Relaxed structures: amorphous Si49Sr27B24 oxide

A learned potential made each cell by melting and quenching, and DFT then relaxed it at 0 K.

A cell of the glass, with its volume free (B10O63Si19Sr10), relaxed in r2SCAN+rVV10:
102
Lattice="11.2831 0 0 0 11.2831 0 0 0 11.2831" pbc="T T T"
Si 2.027 5.5 0.022
B 1.059 9.904 0.023
O 1.472 2.152 0.055
O 5.981 1.036 0.707
O 5.764 5.363 0.686
O 9.09 6.243 0.671
Sr 9.514 3.801 0.898
O 3.664 2.295 1.165
O 0.723 9.416 1.166
O 4.493 9.596 1.325
O 10.779 1.488 1.386
O 2.131 6.156 1.497
Si 5.064 1.876 1.801
B 5.424 9.098 2.009
O 5.99 3.189 2.189
Si 5.632 4.797 2.221
B 9.821 1.311 2.47
O 8.803 2.15 2.542
Sr 1.608 2.651 2.605
O 11.109 4.339 2.569
O 4.073 4.839 2.742
Sr 8.444 7.318 2.7
O 6.364 8.619 2.701
Si 2.977 6.044 2.897
Sr 2.278 9.371 2.932
O 2.337 0.479 3.163
O 4.875 1.123 3.236
O 6.649 5.507 3.227
O 10.23 0.345 3.319
O 3.688 7.364 3.388
O 10.763 6.835 3.541
Si 0.161 5.357 3.726
O 1.814 5.492 3.94
O 9.835 9.18 3.92
Si 3.541 0.765 4.153
Sr 7.403 2.801 4.482
Si 10.898 8.134 4.608
Si 9.698 10.741 4.569
Sr 5.745 7.297 4.814
O 1.153 8.391 4.82
O 8.121 11.14 4.774
O 0.539 2.61 5.03
O 3.749 10.676 5.017
O 3.119 2.062 5.109
O 10.977 4.827 5.2
B 10.658 3.428 5.3
O 8.066 7.311 5.311
O 9.47 2.979 5.528
O 6.094 1.251 5.831
O 6.074 9.871 5.831
O 10.57 10.732 5.859
Si 7.016 11.239 5.978
Si 1.75 2.276 6.071
O 10.322 7.613 6.052
B 8.924 7.705 6.242
Si 4.514 10.063 6.322
Sr 1.422 6.479 6.527
O 4.064 8.458 6.461
O 1.978 3.727 6.897
O 1.667 1.118 7.124
O 5.355 4.1 7.368
O 4.088 6.15 7.426
O 7.757 11.22 7.396
O 8.639 8.336 7.454
Sr 4.434 1.91 7.703
O 4.31 10.754 7.716
Si 4.557 7.663 7.812
O 6.16 7.708 7.904
Sr 0.309 10.568 7.85
B 4.925 5.12 8.034
O 1.369 8.211 8.245
B 1.709 3.851 8.268
O 0.702 4.822 8.514
Si 7.498 8.377 8.574
B 7.567 11.145 8.78
O 2.412 3.178 9.155
O 3.909 8.265 9.156
O 7.117 9.809 9.215
O 6.479 0.798 9.328
O 8.886 0.229 9.388
O 5.19 5.479 9.375
O 10.043 5.746 9.48
Si 2.294 8.126 9.523
B 11.271 5.189 9.647
O 8.014 7.503 9.834
B 9.125 1.356 10.058
O 3.848 1.458 10.094
O 10.403 1.91 10.15
O 7.703 4.94 10.202
Sr 4.592 10.498 10.189
O 2.246 6.692 10.254
Si 8.748 6.197 10.409
O 5.855 3.181 10.456
Si 6.111 4.776 10.49
O 2.126 9.424 10.489
Si 6.563 1.748 10.629
O 0.45 11.035 10.673
O 8.174 2.046 10.795
Si 2.973 2.629 10.774
O 0.493 4.976 10.923
Si 0.169 1.242 11.213
O 3.051 4.271 11.219

A cell of the glass, with its volume free (B8O61Si19Sr11), relaxed in r2SCAN+rVV10:
99
Lattice="11.1642 0 0 0 11.1642 0 0 0 11.1642" pbc="T T T"
O 3.17 9.398 0.135
O 1.319 2.517 0.627
Sr 3.038 4.559 0.643
O 7.792 4.791 0.606
O 0.989 8.07 0.726
O 9.168 8.953 0.714
Sr 4.432 0.249 0.812
Si 0.065 6.725 1.033
O 0.83 5.376 1.292
Si 2.448 8.562 1.268
O 5.992 9.509 1.321
O 3.214 7.153 1.56
B 7.785 4.294 1.88
O 8.751 3.323 2.195
O 10.235 7.128 2.271
Si 9.301 8.445 2.273
Sr 0.284 3.434 2.62
O 5.524 7.205 2.579
Si 6.294 8.637 2.618
O 4.356 1.614 2.699
O 2.363 9.336 2.728
O 6.831 4.697 2.754
O 7.839 8.158 2.84
O 3.842 5.053 2.933
Si 4.054 6.608 2.865
O 6.955 1.645 2.988
O 9.538 0.965 3.069
O 9.987 9.613 3.144
Si 8.435 2.148 3.313
Si 5.485 1.781 3.774
O 5.839 9.363 4.007
Si 9.528 10.82 4.09
O 9.906 4.805 4.213
O 3.366 7.381 4.18
Si 2.384 8.704 4.231
Si 6.263 4.676 4.297
O 5.554 3.218 4.58
O 1.695 3.406 4.646
O 0.93 8.298 4.734
O 8.053 10.654 4.73
O 8.775 2.689 4.794
O 5.632 0.65 4.954
B 8.891 4.089 5.106
O 5.388 5.753 5.09
Si 6.449 10.423 5.096
O 7.627 4.714 5.229
O 2.628 0.97 5.339
O 3.158 9.619 5.35
O 10.554 10.992 5.306
B 10.496 5.14 5.41
Sr 2.923 5.256 5.596
O 0.405 5.91 5.654
Si 1.922 2.358 5.8
Si 0.5 7.537 6.172
O 9.726 4.427 6.342
Si 2.768 10.861 6.312
O 0.454 1.926 6.411
Sr 4.924 7.793 6.499
O 6.359 9.771 6.539
Si 11.106 0.398 6.724
O 10.26 8.049 6.663
O 2.827 2.961 7.036
O 1.788 7.514 7.12
O 1.301 10.662 7.054
Sr 6.253 4.567 7.314
Sr 8.578 9.421 7.53
O 3.842 11.124 7.498
O 4.194 5.67 7.729
O 10.045 0.492 7.897
O 6.886 6.89 7.966
Sr 10.468 3.205 8.26
O 3.955 8.936 8.447
B 4.358 10.202 8.404
O 4.843 2.615 8.499
Si 3.105 2.77 8.719
O 1.41 2.396 9.021
B 3.798 5.478 9.018
B 7.697 6.59 8.966
O 8.221 5.29 9.174
Sr 1.491 9.028 9.194
O 3.028 4.306 9.309
O 5.211 10.63 9.419
O 7.59 10.758 9.416
B 5.758 2.538 9.515
O 10.154 9.106 9.505
B 6.417 0.141 9.574
O 6.383 3.73 9.837
O 7.993 7.587 9.913
O 8.97 2.911 10.108
O 4.078 6.199 10.118
O 6.24 1.425 10.155
O 3.299 1.763 10.187
Si 7.943 4.105 10.3
O 0.977 0.172 10.43
Sr 9.695 0.264 10.418
Si 1.641 1.62 10.5
Si 9.446 8.097 10.497
Sr 5.303 8.18 10.465
O 10.291 6.739 10.843

A cell of the glass, with its volume free (B10O63Si19Sr10), relaxed in r2SCAN+rVV10:
102
Lattice="11.2108 0 0 0 11.2108 0 0 0 11.2108" pbc="T T T"
O 8.418 6.373 0.014
O 4.934 2.48 0.345
B 10.082 3.214 0.275
Si 5.577 5.644 0.256
Si 4.448 8.26 0.277
O 9.013 4.114 0.386
O 10.87 8.278 0.642
O 4.259 4.793 0.737
O 5.646 9.156 0.882
O 3.499 0.336 1.005
Sr 7.524 1.868 1.014
O 10.123 2.131 1.035
O 7.917 10.406 1.012
O 3.475 7.864 1.441
O 6.486 5.983 1.617
Si 8.001 6.649 1.565
O 7.864 8.202 1.898
B 8.24 9.52 2.011
O 1.451 1.231 2.199
Sr 1.285 7.471 2.197
Si 2.935 0.767 2.494
O 9.026 6.026 2.639
O 0.289 5.028 2.692
O 5.919 0.036 2.955
Sr 4.674 4.5 3.139
O 6.304 2.787 3.227
O 8.786 9.897 3.189
O 3.929 1.817 3.268
O 3.019 10.631 3.445
Sr 10.794 2.013 3.459
B 1.452 4.727 3.452
O 2.463 5.564 3.506
Si 5.544 1.421 3.635
Si 10.143 5.371 3.605
Sr 5.186 8.873 3.61
O 8.477 1.341 3.657
O 0.625 9.387 3.713
O 1.436 3.532 4.175
Si 8.598 11.11 4.276
O 9.698 4.079 4.358
Si 2.168 9.668 4.407
O 2.908 8.29 4.515
O 5.339 6.325 4.634
O 10.795 6.568 4.58
O 10.144 11.154 4.943
Si 11.143 9.931 5.117
O 5.723 1.269 5.3
Sr 7.837 3.097 5.428
O 7.588 10.592 5.426
B 1.416 3.331 5.54
O 1.413 10.303 5.748
Sr 2.875 6.34 5.877
O 10.341 8.792 5.945
O 5.137 9.857 5.957
O 0.812 2.263 6.131
O 5.287 4.144 6.052
Si 5.725 5.784 6.102
Si 10.586 7.183 6.07
Si 6.138 11.085 6.087
O 7.333 5.727 6.391
O 1.802 4.181 6.54
O 9.449 6.465 6.89
B 8.077 6.795 6.914
O 0.74 7.045 6.976
O 8.596 1.473 7.119
B 5.303 3.189 7.081
O 4.844 6.495 7.223
O 7.639 7.971 7.305
O 4.145 2.565 7.443
B 0.984 3.066 7.394
O 6.424 0.235 7.675
O 6.495 2.914 7.669
O 10.98 3.639 7.863
Sr 5.463 8.609 8.146
Si 7.403 1.587 8.179
Sr 8.832 10.113 8.247
O 1.749 2.471 8.466
Si 0.773 7.168 8.621
Si 3.327 2.501 8.832
O 2.236 7.831 8.954
O 10.847 8.194 9.135
Si 10.844 4.454 9.219
O 0.699 5.696 9.264
O 9.369 5.107 9.458
O 3.558 1.118 9.727
O 7.767 1.53 9.712
O 3.774 3.697 9.81
O 7.12 9.377 9.817
B 2.477 8.846 9.868
O 3.795 9.083 10.199
O 10.342 10.524 10.222
O 11.084 3.479 10.535
O 6.054 4.406 10.55
Si 11.039 9.129 10.538
O 1.491 9.559 10.451
B 8.89 5.198 10.728
O 5.201 7.017 10.708
Sr 0.783 0.995 10.946
B 4.703 3.75 10.898
O 5.826 0.194 10.961
Si 4.457 1.003 11.099
Si 6.686 10.04 11.169

A cell of the glass, with its volume free (B10O64Si19Sr11), relaxed in r2SCAN+rVV10:
104
Lattice="11.3817 0 0 0 11.3817 0 0 0 11.3817" pbc="T T T"
O 11.254 11.177 0.011
Si 4.131 1.319 0.13
Si 2.391 4.499 0.098
O 5.276 0.067 0.257
O 1.625 3.158 0.395
O 5.933 6.084 0.375
O 7.953 7.869 0.426
Sr 1.88 9.846 0.394
O 5.591 8.768 0.473
B 6.28 4.765 0.565
O 9.557 9.793 0.636
B 10.1 11.119 0.718
O 3.119 7.715 0.757
O 9.476 0.747 1.355
O 4.376 2.093 1.502
O 0.748 6.91 1.451
Si 8.526 8.936 1.507
O 2.756 5.179 1.581
Sr 7.037 1.509 1.787
O 6.782 4.302 1.771
Si 2.374 6.788 1.788
O 7.553 9.965 2.354
O 9.191 7.962 2.644
Sr 2.427 2.791 2.733
O 1.208 9.671 2.765
B 6.886 4.917 3.02
O 7.298 6.199 3.107
O 2.709 7.101 3.347
O 1.533 0.778 3.634
Sr 10.438 1.176 3.612
O 0.068 3.514 3.595
Si 1.922 10.635 3.8
Si 8.281 7.242 3.852
O 8.146 1.783 3.956
Si 7.824 9.986 4.026
O 6.53 4.16 4.073
Sr 11.065 8.44 4.348
O 9.376 10.293 4.295
O 3.534 10.375 4.25
O 1.087 5.887 4.537
B 2.303 6.56 4.52
O 7.372 8.465 4.472
O 6.802 11.076 4.702
Si 0.522 4.376 4.82
O 9.329 6.727 4.905
Si 7.4 1.14 5.211
O 1.647 9.925 5.392
O 1.859 3.544 5.454
B 3.056 9.932 5.464
O 3.01 6.849 5.617
Si 6.452 3.823 5.667
O 6.246 2.176 5.753
O 5 4.432 6.122
O 10.899 4.548 6.089
O 8.307 0.842 6.54
O 10.932 0.602 6.603
O 7.571 4.365 6.644
O 3.779 9.716 6.601
O 1.878 1.051 6.663
Si 1.989 2.662 6.798
B 3.203 6.786 7.001
B 4.701 8.823 7.142
B 0.773 0.322 7.224
Sr 8.722 6.511 7.242
O 11.035 8.044 7.186
O 4.395 7.523 7.391
Si 9.603 1.086 7.459
O 3.426 2.851 7.497
Si 4.259 4.273 7.534
B 0.827 7.783 7.514
O 9.715 2.745 7.582
Si 10.837 3.901 7.558
O 5.887 9.323 7.559
O 3.218 5.504 7.674
O 2.048 7.533 7.764
O 0.862 3.125 7.898
O 8.371 8.693 8.346
O 0.974 11.023 8.341
Sr 3.408 0.252 8.627
O 10.568 5.099 8.591
O 5.248 4.086 8.795
Si 6.893 8.96 8.805
O 9.521 0.569 8.944
Sr 7.568 3.213 8.94
Sr 10.347 9.684 9.417
O 8.201 5.507 9.495
O 6.275 7.641 9.651
Sr 3.586 7.114 9.877
O 6.662 10.183 9.879
Si 9.625 5.049 10.042
O 4.014 9.696 9.968
O 4.608 2.181 10.15
B 4.859 3.622 10.168
O 0.649 8.118 10.386
Sr 0.039 1.918 10.459
O 9.613 3.515 10.484
O 3.758 4.457 10.6
O 1.539 5.655 10.666
Si 5.324 10.027 10.845
O 2.756 0.64 11.042
O 6.084 3.796 11.014
O 10.337 6.118 11.035
Si 0.421 6.769 11.214
Si 6.482 7.524 11.285

A cell of the glass, with its volume free (B10O64Si19Sr11), relaxed in r2SCAN+rVV10:
104
Lattice="11.2209 0 0 0 11.2209 0 0 0 11.2209" pbc="T T T"
O 6.054 0.36 0.094
O 1.675 0.211 0.258
O 9.021 1.034 0.351
Sr 4.902 6.084 0.429
O 4.087 9.805 0.414
Sr 7.121 2.741 0.548
O 10.378 9.92 0.461
O 10.507 6.307 0.762
Si 9.855 0.033 1.239
O 8.611 8.02 1.198
O 3.136 7.543 1.466
Si 3.413 9.095 1.742
Si 1.543 0.16 1.851
O 6.451 4.66 1.913
Si 9.761 7.168 1.956
O 11.171 0.498 2.113
Sr 2.129 3.437 2.101
O 2.01 9.84 2.203
Sr 6.67 9.407 2.297
O 8.806 10.798 2.473
O 2.448 1.12 2.749
O 3.918 4.878 2.709
O 10.796 8.15 2.709
O 9.036 6.163 3.005
O 4.406 9.219 3.018
Si 5.436 4.545 3.125
O 11.117 3.734 3.207
O 9.351 1.986 3.523
O 5.426 2.99 3.738
O 0.627 6.048 3.684
B 10.585 2.586 3.784
Si 8.97 0.414 3.862
Si 0.203 7.605 4.135
O 5.722 5.761 4.238
Sr 3.306 6.784 4.171
B 0.223 4.766 4.29
O 6.828 7.92 4.403
O 7.474 0.324 4.516
Si 9.25 6.01 4.622
B 6.747 6.608 4.6
Sr 3.203 10.702 4.562
O 0.144 1.992 4.706
O 1.405 8.388 4.792
O 9.972 10.808 4.817
B 5.643 2.433 4.951
O 10.183 4.792 5.054
O 10.062 7.374 5.087
O 1.327 4.39 5.183
O 5.323 1.116 5.307
O 7.81 5.992 5.361
O 6.2 3.234 5.941
Si 6.805 0.234 6.037
O 1.8 0.537 6.111
Si 0.593 1.543 6.163
B 1.021 4.165 6.491
O 3.387 6.861 6.544
O 5.94 10.139 6.519
Si 9.868 10.7 6.459
Sr 7.983 8.233 6.715
O 8.248 10.717 6.772
O 10.533 0.899 6.954
O 1.077 2.886 7.004
O 10.357 9.32 7.037
B 6.233 2.567 7.142
O 6.903 1.383 7.228
O 3.467 9.959 7.271
O 0.65 5.187 7.366
Sr 1.464 8.464 7.396
Si 4.939 9.586 7.726
Sr 3.292 1.294 7.799
O 5.42 8.016 7.808
Si 4.166 6.86 7.935
O 5.363 2.858 8.132
O 9.859 4.16 8.215
B 10.923 5.005 8.332
O 4.988 5.476 8.276
Si 4.807 4.078 9.072
O 3.221 3.602 9.159
O 3.225 7.297 9.159
O 5.331 10.339 9.152
O 1.381 0.812 9.252
Sr 7.754 0.236 9.444
B 0.015 0.93 9.352
O 7.978 2.579 9.372
O 10.37 11.053 9.351
O 10.714 2.165 9.534
Si 9.435 3.139 9.457
O 11.007 5.77 9.494
O 0.258 8.568 9.65
O 8.751 9.055 9.904
Si 10.376 9.587 10.089
O 3.607 0.751 10.156
O 8.505 6.5 10.261
B 2.601 3.651 10.428
B 2.2 1.067 10.508
O 5.485 4.069 10.493
Si 9.832 5.654 10.647
Si 4.755 10.921 10.646
O 9.485 4.097 10.833
Sr 1.63 7.041 10.88
Si 7.982 7.934 10.88
O 2.106 2.476 10.958
O 6.441 8.09 11.139
O 2.544 4.774 11.164
